Relaxed structures: P6/mmm SrAg5(10-10) on I-4 ZnGa2Se4(100)

5 cells of SrAg5(10-10) on 2 of ZnGa2Se4(100), with [1-210] along [010]; the film is strained by −2.9% and −4.3% in the plane and +4.7% along its normal. The learned potential PET-MAD placed the film on the substrate, for up to three pairs of terminations. DFT then relaxed up to 6 Å on each side of the interface, with the rest of the substrate held and the rest of the film rigid, and the same atoms of each slab alone.

The interface (75 Ag, 28 Ga, 56 Se, 15 Sr and 14 Zn atoms), relaxed in r2SCAN+rVV10:
188
Lattice="5.5327 0 0 0 21.7525 0 0 0 48" pbc="T T F"
Se 1.448 1.269 6.602
Se 1.448 12.146 6.602
Se 4.108 4.161 6.704
Se 4.108 15.038 6.704
Ga 2.735 2.649 7.951
Ga 2.735 13.525 7.951
Zn 0.331 0.429 8.44
Zn 0.331 11.305 8.44
Ga 5.198 5.013 8.531
Ga 5.198 15.889 8.531
Se 4.11 6.917 9.47
Se 1.465 9.426 9.516
Se 4.11 17.793 9.47
Se 1.465 20.302 9.516
Se 4.124 1.496 9.671
Se 1.405 3.945 9.661
Se 4.124 12.372 9.671
Se 1.405 14.821 9.661
Zn 2.758 5.484 10.983
Ga 0.014 8.172 10.984
Ga 2.786 10.86 10.966
Zn 2.758 16.36 10.983
Ga 0.014 19.049 10.984
Ga 2.786 21.737 10.966
Se 1.337 1.426 12.282
Se 4.229 4.01 12.309
Se 1.337 12.303 12.282
Se 4.229 14.886 12.309
Se 4.061 9.427 12.42
Se 4.061 20.303 12.42
Se 1.437 6.887 12.455
Se 1.437 17.764 12.455
Zn 0 0 13.75
Ga 2.766 2.719 13.75
Ga 0 5.438 13.75
Zn 0 10.876 13.75
Ga 2.766 13.595 13.75
Ga 0 16.314 13.75
Se 4.096 6.887 15.044
Se 4.096 17.764 15.044
Se 1.472 9.427 15.079
Se 1.472 20.303 15.079
Se 4.204 1.449 15.221
Se 1.295 3.989 15.187
Se 4.204 12.325 15.221
Se 1.295 14.865 15.187
Ga 2.766 0 16.516
Zn 2.766 5.438 16.516
Ga 0 8.157 16.516
Ga 2.766 10.876 16.516
Zn 2.766 16.314 16.516
Ga 0 19.034 16.516
Se 1.329 1.449 17.811
Se 4.238 3.989 17.845
Se 1.329 12.325 17.811
Se 4.238 14.865 17.845
Se 1.437 6.887 17.988
Se 4.061 9.427 17.953
Se 1.437 17.764 17.988
Se 4.061 20.303 17.953
Zn 0 0 19.282
Ga 2.766 2.719 19.282
Ga 0 5.438 19.282
Zn 0 10.876 19.282
Ga 2.766 13.595 19.282
Ga 0 16.314 19.282
Se 4.089 6.947 20.489
Se 1.49 9.415 20.542
Se 4.114 17.777 20.646
Se 1.292 4.004 20.705
Se 1.312 14.884 20.741
Se 1.431 20.279 20.68
Se 4.172 1.424 20.758
Se 4.212 12.319 20.775
Zn 2.746 5.527 21.966
Ga 5.53 8.191 21.97
Ga 2.79 10.81 22.023
Zn 2.714 16.373 22.142
Ga 2.729 21.75 22.088
Ga 5.529 19.018 22.172
Se 1.166 1.44 23.23
Se 4.283 4.123 23.195
Se 1.356 12.063 23.438
Se 4.321 15.071 23.426
Se 1.312 6.894 23.451
Se 4.108 9.372 23.505
Se 4.097 20.389 23.609
Se 1.388 17.796 23.712
Ga 2.611 2.96 24.403
Ga 2.957 13.488 24.555
Ga 4.956 5.836 24.904
Zn 0.159 0.06 25.051
Zn 0.367 10.305 25.069
Ga 5.257 16.605 25.25
Se 3.762 1.48 25.9
Se 1.486 4.575 25.856
Se 4.301 12.095 26.025
Se 1.389 14.68 25.988
Sr 2.564 7.612 26.303
Sr 2.748 20.478 26.744
Ag 5.494 9.465 27.5
Ag 5.279 18.152 27.477
Ag 0.17 0.779 27.588
Ag 5.07 5.19 27.652
Sr 1.934 11.952 27.653
Ag 4.972 13.99 27.779
Sr 2.623 16.446 27.866
Sr 2.513 2.998 28.033
Ag 5.25 20.389 29.113
Ag 5.189 7.369 29.242
Ag 5.249 3.002 29.478
Ag 4.937 11.715 29.479
Ag 5.302 16.102 29.494
Ag 3.563 9.461 29.733
Ag 1.121 18.332 30.113
Ag 1.101 0.797 30.214
Ag 3.9 0.788 30.232
Ag 1.026 5.224 30.245
Ag 3.807 5.225 30.215
Ag 3.717 13.981 30.249
Ag 3.899 18.31 30.225
Ag 0.852 9.564 30.267
Ag 0.954 13.84 30.328
Ag 2.387 7.414 31.018
Ag 2.437 11.664 31.023
Ag 2.451 3.015 31.148
Ag 2.374 16.128 31.098
Ag 2.473 20.427 31.066
Ag 2.425 0.853 32.766
Sr 5.192 3.029 32.766
Ag 2.425 5.203 32.766
Sr 5.192 7.379 32.766
Ag 2.425 9.553 32.766
Sr 5.192 11.73 32.766
Ag 2.425 13.904 32.766
Sr 5.192 16.08 32.766
Ag 2.425 18.255 32.766
Sr 5.192 20.431 32.766
Ag 2.425 3.028 34.466
Ag 2.425 7.378 34.466
Ag 2.425 11.729 34.466
Ag 2.425 16.079 34.466
Ag 2.425 20.43 34.466
Ag 1.04 0.853 35.346
Ag 1.04 5.204 35.346
Ag 1.04 9.554 35.346
Ag 1.04 13.905 35.346
Ag 1.04 18.255 35.346
Ag 3.806 0.855 35.353
Ag 3.806 5.205 35.353
Ag 3.806 9.556 35.353
Ag 3.806 13.906 35.353
Ag 3.806 18.257 35.353
Ag 5.191 3.027 36.232
Ag 5.191 7.378 36.232
Ag 5.191 11.728 36.232
Ag 5.191 16.079 36.232
Ag 5.191 20.43 36.232
Ag 5.192 0.853 37.891
Sr 2.427 3.028 37.933
Ag 5.192 5.203 37.891
Sr 2.427 7.378 37.933
Ag 5.192 9.554 37.891
Sr 2.427 11.729 37.933
Ag 5.192 13.904 37.891
Sr 2.427 16.079 37.933
Ag 5.192 18.255 37.891
Sr 2.427 20.43 37.933
Ag 5.19 3.029 39.634
Ag 5.19 7.38 39.634
Ag 5.19 11.73 39.634
Ag 5.19 16.081 39.634
Ag 5.19 20.431 39.634
Ag 1.069 0.855 40.363
Ag 3.78 0.855 40.361
Ag 1.069 5.205 40.363
Ag 3.78 5.205 40.361
Ag 1.069 9.556 40.363
Ag 3.78 9.556 40.361
Ag 1.069 13.906 40.363
Ag 3.78 13.906 40.361
Ag 1.069 18.257 40.363
Ag 3.78 18.256 40.361
Ag 2.425 3.029 41.242
Ag 2.425 7.38 41.242
Ag 2.425 11.73 41.242
Ag 2.425 16.081 41.242
Ag 2.425 20.431 41.242

The strained slab of P6/mmm SrAg5(10-10) alone (75 Ag and 15 Sr atoms), relaxed in r2SCAN+rVV10:
90
Lattice="5.5327 0 0 0 21.7525 0 0 0 26.88" pbc="T T F"
Ag 5.164 0.915 6.653
Sr 2.408 3.093 6.697
Ag 5.164 5.265 6.653
Sr 2.408 7.444 6.697
Ag 5.164 9.616 6.653
Sr 2.408 11.794 6.697
Ag 5.164 13.966 6.653
Sr 2.408 16.145 6.697
Ag 5.164 18.317 6.653
Sr 2.408 20.495 6.697
Ag 5.173 3.089 8.335
Ag 5.173 7.439 8.335
Ag 5.173 11.79 8.335
Ag 5.173 16.14 8.335
Ag 5.173 20.491 8.335
Ag 1.026 0.913 9.189
Ag 3.783 0.913 9.188
Ag 1.026 5.263 9.189
Ag 3.783 5.264 9.188
Ag 1.026 9.614 9.189
Ag 3.783 9.614 9.188
Ag 1.026 13.964 9.189
Ag 3.783 13.965 9.188
Ag 1.026 18.315 9.189
Ag 3.783 18.315 9.188
Ag 2.405 3.088 10.076
Ag 2.405 7.439 10.076
Ag 2.405 11.789 10.076
Ag 2.405 16.14 10.076
Ag 2.405 20.49 10.076
Ag 2.406 0.913 11.751
Sr 5.174 3.089 11.751
Ag 2.406 5.264 11.751
Sr 5.174 7.44 11.751
Ag 2.406 9.614 11.751
Sr 5.174 11.79 11.751
Ag 2.406 13.965 11.751
Sr 5.174 16.141 11.751
Ag 2.406 18.315 11.751
Sr 5.174 20.491 11.751
Ag 2.407 3.088 13.451
Ag 2.407 7.439 13.451
Ag 2.407 11.789 13.451
Ag 2.407 16.14 13.451
Ag 2.407 20.49 13.451
Ag 1.022 0.914 14.331
Ag 3.788 0.915 14.338
Ag 1.022 5.264 14.331
Ag 3.788 5.266 14.338
Ag 1.022 9.615 14.331
Ag 3.788 9.617 14.338
Ag 1.022 13.965 14.331
Ag 3.788 13.967 14.338
Ag 1.022 18.316 14.331
Ag 3.788 18.317 14.338
Ag 5.173 3.088 15.217
Ag 5.173 7.439 15.217
Ag 5.173 11.789 15.217
Ag 5.173 16.14 15.217
Ag 5.173 20.49 15.217
Ag 5.174 0.914 16.876
Sr 2.409 3.089 16.918
Ag 5.174 5.264 16.876
Sr 2.409 7.439 16.918
Ag 5.174 9.615 16.876
Sr 2.409 11.79 16.918
Ag 5.174 13.965 16.876
Sr 2.409 16.14 16.918
Ag 5.174 18.316 16.876
Sr 2.409 20.491 16.918
Ag 5.172 3.09 18.619
Ag 5.172 7.44 18.619
Ag 5.172 11.791 18.619
Ag 5.172 16.141 18.619
Ag 5.172 20.492 18.619
Ag 1.051 0.915 19.348
Ag 3.761 0.915 19.346
Ag 1.051 5.266 19.348
Ag 3.761 5.266 19.346
Ag 1.051 9.616 19.348
Ag 3.761 9.616 19.346
Ag 1.051 13.967 19.348
Ag 3.761 13.967 19.346
Ag 1.051 18.317 19.348
Ag 3.761 18.317 19.346
Ag 2.406 3.09 20.227
Ag 2.406 7.441 20.227
Ag 2.406 11.791 20.227
Ag 2.406 16.142 20.227
Ag 2.406 20.492 20.227

The interface (75 Ag, 28 Ga, 56 Se, 15 Sr and 14 Zn atoms), relaxed in r2SCAN+rVV10:
188
Lattice="5.5327 0 0 0 21.7525 0 0 0 48" pbc="T T F"
Se 1.448 1.269 6.623
Se 1.448 12.146 6.623
Se 4.108 4.161 6.725
Se 4.108 15.038 6.725
Ga 2.735 2.649 7.971
Ga 2.735 13.525 7.971
Zn 0.331 0.429 8.46
Zn 0.331 11.305 8.46
Ga 5.198 5.013 8.551
Ga 5.198 15.889 8.551
Se 4.11 6.917 9.491
Se 1.465 9.426 9.536
Se 4.11 17.793 9.491
Se 1.465 20.302 9.536
Se 4.124 1.496 9.692
Se 1.405 3.945 9.681
Se 4.124 12.372 9.692
Se 1.405 14.821 9.681
Zn 2.758 5.484 11.003
Ga 0.014 8.172 11.005
Ga 2.786 10.86 10.987
Zn 2.758 16.36 11.003
Ga 0.014 19.049 11.005
Ga 2.786 21.737 10.987
Se 1.337 1.426 12.302
Se 4.229 4.01 12.33
Se 1.337 12.303 12.302
Se 4.229 14.886 12.33
Se 4.061 9.427 12.441
Se 4.061 20.303 12.441
Se 1.437 6.887 12.475
Se 1.437 17.764 12.475
Zn 0 0 13.77
Ga 2.766 2.719 13.77
Ga 0 5.438 13.77
Zn 0 10.876 13.77
Ga 2.766 13.595 13.77
Ga 0 16.314 13.77
Se 4.096 6.887 15.065
Se 1.472 9.427 15.099
Se 4.096 17.764 15.065
Se 1.472 20.303 15.099
Se 4.204 1.449 15.242
Se 1.295 3.989 15.207
Se 4.204 12.325 15.242
Se 1.295 14.865 15.207
Ga 2.766 0 16.537
Zn 2.766 5.438 16.537
Ga 0 8.157 16.537
Ga 2.766 10.876 16.537
Zn 2.766 16.314 16.537
Ga 0 19.034 16.537
Se 1.329 1.449 17.831
Se 1.329 12.325 17.831
Se 4.238 3.989 17.866
Se 4.238 14.865 17.866
Se 1.437 6.887 18.008
Se 4.061 9.427 17.974
Se 1.437 17.764 18.008
Se 4.061 20.303 17.974
Zn 0 0 19.303
Ga 2.766 2.719 19.303
Ga 0 5.438 19.303
Zn 0 10.876 19.303
Ga 2.766 13.595 19.303
Ga 0 16.314 19.303
Se 4.102 6.853 20.635
Se 1.455 9.378 20.591
Se 4.083 17.753 20.581
Se 1.466 20.278 20.584
Se 1.32 4.011 20.74
Se 1.304 14.889 20.737
Se 4.193 1.426 20.777
Se 4.206 12.308 20.775
Ga 2.78 10.784 21.994
Ga 0.021 18.994 22.027
Ga 2.732 21.708 22.032
Ga 0.06 8.071 22.083
Zn 2.723 16.365 22.125
Zn 2.801 5.397 22.179
Se 1.38 12.391 23.158
Se 1.364 1.537 23.263
Se 4.376 4.003 23.444
Se 4.298 15.035 23.428
Se 4.076 9.371 23.506
Se 4.051 20.225 23.457
Se 1.458 6.897 23.614
Se 1.373 17.82 23.608
Zn 5.266 0.306 24.429
Zn 5.286 11.235 24.377
Ga 2.757 13.704 24.669
Ga 2.86 2.767 24.835
Ga 5.404 5.651 25.117
Ga 5.2 16.727 25.117
Se 3.606 0.82 26.053
Se 3.885 12.093 26.087
Se 1.428 15.088 26.134
Se 1.829 4.327 26.288
Ag 3.355 16.638 27.043
Ag 5.092 18.659 27.235
Ag 4.36 5.701 27.396
Ag 4.807 14.26 27.496
Ag 5.235 1.202 27.946
Ag 5.075 10.101 27.862
Ag 0.685 7.647 28.508
Ag 0.762 3.601 28.621
Ag 3.683 20.664 28.646
Ag 3.623 3.361 28.733
Ag 3.546 7.967 28.668
Ag 0.883 20.579 28.653
Ag 0.83 12.448 28.802
Ag 3.622 12.228 28.906
Ag 0.145 16.475 28.851
Ag 2.44 14.797 29.038
Ag 2.291 18.276 29.035
Ag 1.98 10.03 29.343
Ag 2.09 1.195 29.409
Ag 2.313 5.666 29.466
Sr 4.934 18.709 31.038
Ag 2.13 3.434 31.123
Sr 4.953 5.603 31.102
Ag 2.068 7.839 31.101
Sr 4.876 9.977 31.139
Ag 2.011 16.508 31.112
Ag 2.242 20.777 31.095
Sr 4.926 1.29 31.155
Ag 2.151 12.184 31.172
Sr 4.915 14.326 31.166
Ag 2.148 1.274 32.807
Ag 2.148 5.624 32.807
Ag 2.148 9.975 32.807
Ag 2.148 14.325 32.807
Ag 2.148 18.676 32.807
Ag 0.764 3.45 33.687
Ag 3.529 3.451 33.694
Ag 0.764 7.8 33.687
Ag 3.529 7.802 33.694
Ag 0.764 12.151 33.687
Ag 3.529 12.152 33.694
Ag 0.764 16.501 33.687
Ag 3.529 16.503 33.694
Ag 0.764 20.852 33.687
Ag 3.529 20.853 33.694
Ag 4.915 1.274 34.573
Ag 4.915 5.624 34.573
Ag 4.915 9.975 34.573
Ag 4.915 14.325 34.573
Ag 4.915 18.676 34.573
Sr 2.149 1.275 36.274
Ag 4.914 3.449 36.274
Sr 2.149 5.625 36.274
Ag 4.914 7.8 36.274
Sr 2.149 9.976 36.274
Ag 4.914 12.15 36.274
Sr 2.149 14.326 36.274
Ag 4.914 16.501 36.274
Sr 2.149 18.677 36.274
Ag 4.914 20.851 36.274
Ag 4.911 1.274 37.949
Ag 4.911 5.624 37.949
Ag 4.911 9.975 37.949
Ag 4.911 14.325 37.949
Ag 4.911 18.676 37.949
Ag 0.753 3.449 38.844
Ag 3.528 3.45 38.83
Ag 0.753 7.8 38.844
Ag 3.528 7.8 38.83
Ag 0.753 12.15 38.844
Ag 3.528 12.151 38.83
Ag 0.753 16.501 38.844
Ag 3.528 16.501 38.83
Ag 0.753 20.851 38.844
Ag 3.528 20.852 38.83
Ag 2.146 1.273 39.691
Ag 2.146 5.624 39.691
Ag 2.146 9.974 39.691
Ag 2.146 14.325 39.691
Ag 2.146 18.675 39.691
Sr 4.915 1.278 41.329
Sr 4.915 5.629 41.329
Sr 4.915 9.979 41.329
Sr 4.915 14.33 41.329
Sr 4.915 18.68 41.329
Ag 2.139 3.451 41.374
Ag 2.139 7.801 41.374
Ag 2.139 12.152 41.374
Ag 2.139 16.503 41.374
Ag 2.139 20.853 41.374

The strained slab of P6/mmm SrAg5(10-10) alone (75 Ag and 15 Sr atoms), relaxed in r2SCAN+rVV10:
90
Lattice="5.5327 0 0 0 21.7525 0 0 0 26.88" pbc="T T F"
Ag 4.91 1.284 6.651
Ag 4.91 5.634 6.651
Ag 4.91 9.985 6.651
Ag 4.91 14.335 6.651
Ag 4.91 18.686 6.651
Ag 0.732 3.46 7.535
Ag 3.554 3.459 7.532
Ag 0.732 7.81 7.535
Ag 3.554 7.81 7.532
Ag 0.732 12.161 7.535
Ag 3.554 12.16 7.532
Ag 0.732 16.511 7.535
Ag 3.554 16.511 7.532
Ag 0.732 20.862 7.535
Ag 3.554 20.861 7.532
Ag 2.144 1.284 8.258
Ag 2.144 5.635 8.258
Ag 2.144 9.985 8.258
Ag 2.144 14.336 8.258
Ag 2.144 18.686 8.258
Sr 4.914 1.283 9.961
Ag 2.147 3.458 10.003
Sr 4.914 5.633 9.961
Ag 2.147 7.809 10.003
Sr 4.914 9.984 9.961
Ag 2.147 12.159 10.003
Sr 4.914 14.334 9.961
Ag 2.147 16.51 10.003
Sr 4.914 18.685 9.961
Ag 2.147 20.86 10.003
Ag 2.146 1.282 11.661
Ag 2.146 5.633 11.661
Ag 2.146 9.983 11.661
Ag 2.146 14.334 11.661
Ag 2.146 18.684 11.661
Ag 0.761 3.458 12.541
Ag 3.526 3.46 12.549
Ag 0.761 7.809 12.541
Ag 3.526 7.81 12.549
Ag 0.761 12.159 12.541
Ag 3.526 12.161 12.549
Ag 0.761 16.51 12.541
Ag 3.526 16.511 12.549
Ag 0.761 20.86 12.541
Ag 3.526 20.862 12.549
Ag 4.912 1.282 13.428
Ag 4.912 5.632 13.428
Ag 4.912 9.983 13.428
Ag 4.912 14.333 13.428
Ag 4.912 18.684 13.428
Sr 2.146 1.283 15.129
Ag 4.911 3.457 15.128
Sr 2.146 5.634 15.129
Ag 4.911 7.808 15.128
Sr 2.146 9.984 15.129
Ag 4.911 12.158 15.128
Sr 2.146 14.335 15.129
Ag 4.911 16.509 15.128
Sr 2.146 18.685 15.129
Ag 4.911 20.859 15.128
Ag 4.908 1.282 16.803
Ag 4.908 5.633 16.803
Ag 4.908 9.983 16.803
Ag 4.908 14.334 16.803
Ag 4.908 18.684 16.803
Ag 0.75 3.457 17.699
Ag 3.525 3.458 17.684
Ag 0.75 7.808 17.699
Ag 3.525 7.808 17.684
Ag 0.75 12.159 17.699
Ag 3.525 12.159 17.684
Ag 0.75 16.509 17.699
Ag 3.525 16.509 17.684
Ag 0.75 20.86 17.699
Ag 3.525 20.86 17.684
Ag 2.143 1.281 18.545
Ag 2.143 5.632 18.545
Ag 2.143 9.982 18.545
Ag 2.143 14.333 18.545
Ag 2.143 18.683 18.545
Sr 4.913 1.287 20.184
Ag 2.136 3.459 20.229
Sr 4.913 5.637 20.184
Ag 2.136 7.81 20.229
Sr 4.913 9.988 20.184
Ag 2.136 12.16 20.229
Sr 4.913 14.338 20.184
Ag 2.136 16.511 20.229
Sr 4.913 18.689 20.184
Ag 2.136 20.861 20.229
